Relaxed structures from a DFT study of RhH(PF3)2 adsorbed on Al/Rh-terminated RhAl(110)

They can include metastable forms and reference structures, such as a clean host or a free molecule. Learned potentials proposed many of the starting structures, and made any amorphous part.

A slab (Al32F6HP2Rh33), relaxed in rev-vdW-DF2 with the first 32 atoms held:
74
Lattice="10.3569 0 0 -3.4523 9.7646 0 0 0 25" pbc="T T F"
Rh 0.863 1.221 6
Al 3.452 1.221 6
Rh 6.042 1.221 6
Al 8.631 1.221 6
Al 0 3.662 6
Rh 2.589 3.662 6
Al 5.178 3.662 6
Rh 7.768 3.662 6
Rh -0.863 6.103 6
Al 1.726 6.103 6
Rh 4.315 6.103 6
Al 6.905 6.103 6
Al -1.726 8.544 6
Rh 0.863 8.544 6
Al 3.452 8.544 6
Rh 6.042 8.544 6
Al 0 0 8.114
Rh 2.589 0 8.114
Al 5.178 0 8.114
Rh 7.768 0 8.114
Rh -0.863 2.441 8.114
Al 1.726 2.441 8.114
Rh 4.315 2.441 8.114
Al 6.905 2.441 8.114
Al -1.726 4.882 8.114
Rh 0.863 4.882 8.114
Al 3.452 4.882 8.114
Rh 6.042 4.882 8.114
Rh -2.589 7.324 8.114
Al 0 7.324 8.114
Rh 2.589 7.324 8.114
Al 5.179 7.324 8.114
Rh 0.86 1.222 10.191
Al 3.458 1.225 10.245
Rh 6.066 1.206 10.205
Al 0 3.673 10.243
Rh 2.59 3.662 10.179
Al 5.177 3.654 10.239
Rh 7.768 3.661 10.187
Rh -0.889 6.123 10.2
Al 1.715 6.099 10.237
Rh 4.312 6.099 10.187
Rh 0.864 8.546 10.186
Rh 6.041 8.536 10.191
Al 8.636 1.219 10.261
Al 6.899 6.098 10.255
Al 3.457 8.546 10.264
Al -1.722 8.559 10.251
Rh 4.323 2.443 12.248
Rh -0.862 2.482 12.249
Rh 0.863 4.888 12.247
Rh 6.037 4.853 12.245
Rh 2.555 7.305 12.24
Rh 2.617 0.019 12.251
Rh 7.772 0.013 12.318
Rh -2.545 7.339 12.305
Al 5.183 0.007 12.427
Al 0.029 0.061 12.376
Al 6.901 2.439 12.432
Al 1.743 2.466 12.434
Al -1.72 4.902 12.444
Al 3.432 4.856 12.445
Al 5.116 7.254 12.379
Al 0.001 7.315 12.454
H -2.698 7.786 13.971
Rh 6.016 8.431 14.31
F 7.738 1.416 15.282
F 2.901 9.196 15.317
P 4.433 9.6 15.295
F 6.93 5.539 15.634
P 6.177 6.899 15.908
F 4.844 6.295 16.499
F 4.63 9.51 16.875
F 6.885 7.265 17.268

A slab (Al32F6HP2Rh33), relaxed in rev-vdW-DF2 with the first 32 atoms held:
74
Lattice="10.3569 0 0 -3.4523 9.7646 0 0 0 25" pbc="T T F"
Rh 0.863 1.221 6
Al 3.452 1.221 6
Rh 6.042 1.221 6
Al 8.631 1.221 6
Al 0 3.662 6
Rh 2.589 3.662 6
Al 5.178 3.662 6
Rh 7.768 3.662 6
Rh -0.863 6.103 6
Al 1.726 6.103 6
Rh 4.315 6.103 6
Al 6.905 6.103 6
Al -1.726 8.544 6
Rh 0.863 8.544 6
Al 3.452 8.544 6
Rh 6.042 8.544 6
Al 0 0 8.114
Rh 2.589 0 8.114
Al 5.178 0 8.114
Rh 7.768 0 8.114
Rh -0.863 2.441 8.114
Al 1.726 2.441 8.114
Rh 4.315 2.441 8.114
Al 6.905 2.441 8.114
Al -1.726 4.882 8.114
Rh 0.863 4.882 8.114
Al 3.452 4.882 8.114
Rh 6.042 4.882 8.114
Rh -2.589 7.324 8.114
Al 0 7.324 8.114
Rh 2.589 7.324 8.114
Al 5.179 7.324 8.114
Rh 0.864 1.22 10.187
Al 3.453 1.232 10.243
Rh 6.043 1.22 10.179
Al 8.629 1.213 10.239
Rh 2.563 3.682 10.2
Al 5.168 3.657 10.237
Rh 7.765 3.658 10.186
Rh -0.863 6.095 10.191
Rh 4.316 6.105 10.186
Rh 0.86 8.546 10.191
Al 3.458 8.548 10.245
Rh 6.066 8.529 10.205
Al -0.006 3.657 10.255
Al 1.73 6.118 10.251
Al 6.909 6.104 10.263
Al -1.721 8.542 10.26
Rh 2.59 0.041 12.249
Rh 7.775 0.002 12.248
Rh 4.316 2.447 12.247
Rh 9.489 2.412 12.244
Rh 6.007 4.864 12.24
Rh 0.908 4.898 12.307
Rh -2.585 7.336 12.315
Rh 2.616 7.342 12.251
Al 5.195 0.025 12.434
Al 6.885 2.415 12.445
Al 1.734 2.461 12.444
Al 8.567 4.813 12.378
Al 5.183 7.329 12.427
Al 0.028 7.383 12.376
Al 6.901 9.762 12.431
Al 3.453 4.874 12.454
H 0.761 5.338 13.973
Rh -0.883 5.983 14.311
F 6.365 6.767 15.326
P -2.457 7.157 15.305
F -2.59 8.738 15.292
F 0.026 3.083 15.619
P -0.737 4.437 15.897
F 8.28 3.821 16.459
F -2.259 7.061 16.883
F -0.053 4.79 17.272

A slab (Al32F6HP2Rh33), relaxed in rev-vdW-DF2 with the first 32 atoms held:
74
Lattice="10.3569 0 0 -3.4523 9.7646 0 0 0 25" pbc="T T F"
Rh 0.863 1.221 6
Al 3.452 1.221 6
Rh 6.042 1.221 6
Al 8.631 1.221 6
Al 0 3.662 6
Rh 2.589 3.662 6
Al 5.178 3.662 6
Rh 7.768 3.662 6
Rh -0.863 6.103 6
Al 1.726 6.103 6
Rh 4.315 6.103 6
Al 6.905 6.103 6
Al -1.726 8.544 6
Rh 0.863 8.544 6
Al 3.452 8.544 6
Rh 6.042 8.544 6
Al 0 0 8.114
Rh 2.589 0 8.114
Al 5.178 0 8.114
Rh 7.768 0 8.114
Rh -0.863 2.441 8.114
Al 1.726 2.441 8.114
Rh 4.315 2.441 8.114
Al 6.905 2.441 8.114
Al -1.726 4.882 8.114
Rh 0.863 4.882 8.114
Al 3.452 4.882 8.114
Rh 6.042 4.882 8.114
Rh -2.589 7.324 8.114
Al 0 7.324 8.114
Rh 2.589 7.324 8.114
Al 5.179 7.324 8.114
Rh 0.863 1.223 10.186
Rh 6.041 1.213 10.191
Rh 2.613 3.647 10.205
Al 0.006 3.666 10.245
Rh 7.765 3.663 10.191
Rh -0.862 6.103 10.179
Al 1.725 6.095 10.239
Rh 4.316 6.102 10.187
Al 6.905 6.115 10.243
Al -1.737 8.54 10.237
Rh 0.86 8.54 10.187
Rh 6.015 8.564 10.2
Al 3.457 1.222 10.264
Al 8.635 1.236 10.251
Al 5.184 3.66 10.26
Al 3.447 8.539 10.255
Rh 0.871 4.884 12.248
Rh 6.043 4.923 12.249
Rh -2.589 7.329 12.247
Rh 2.584 7.294 12.244
Rh -0.898 9.746 12.24
Rh 7.811 0.015 12.307
Rh -0.836 2.46 12.251
Rh 4.319 2.455 12.316
Al 1.73 2.447 12.427
Al 6.933 2.501 12.375
Al -1.709 4.908 12.434
Al 3.448 4.88 12.431
Al -0.02 7.297 12.445
Al 5.186 7.343 12.444
Al 1.662 9.696 12.378
Al 6.904 9.756 12.454
H 7.66 0.454 13.974
Rh 6.018 1.102 14.311
F 2.909 1.889 15.324
P 4.444 2.279 15.301
F 4.311 3.861 15.285
F 3.469 7.965 15.617
P 2.706 9.319 15.895
F 1.365 8.703 16.453
F 4.642 2.188 16.88
F 3.386 9.67 17.273
